Relaxed surfaces of NiV2MoO9 (C2/m)

Miller indices refer to the conventional cell with roughly a = 9.3 Å, b = 3.5 Å, c = 18.5 Å, beta = 95.8°. A slab's termination, or an adsorbate's site, needn't be the most stable one. Unless it was free, the lattice is the bulk crystal's, which may come from another functional.

A (001) slab (2 Mo, 2 Ni, 18 O and 4 V atoms, net moment 4 μB), relaxed in r2SCAN+rVV10+U with the first 12 atoms held:
26
Lattice="3.5384 0 0 -1.7692 4.6214 0 0 0 31.704" pbc="T T F"
O 0 1.785 12.211
Ni 1.769 0.687 12.887
O 1.769 4.174 13.522
O 1.769 1.696 14.563
V 1.769 3.333 14.962
O 0 3.586 15.456
O 0 0.363 16.248
V 1.769 0.616 16.742
O 1.769 2.253 17.141
O 0 4.397 18.182
Ni 1.769 3.262 18.817
O 0 2.164 19.493
O 1.769 1.298 7.284
O 0 3.587 8.673
Mo 1.769 0.687 8.835
O 0 0.96 9.488
O 1.769 2.378 10.262
V 0 2.661 10.781
O 0 4.266 11.238
O 1.769 4.305 20.466
V 0 1.288 20.923
O 1.769 1.571 21.442
O 0 2.989 22.216
Mo 1.769 3.262 22.869
O 0 0.362 23.031
O 1.769 2.651 24.42
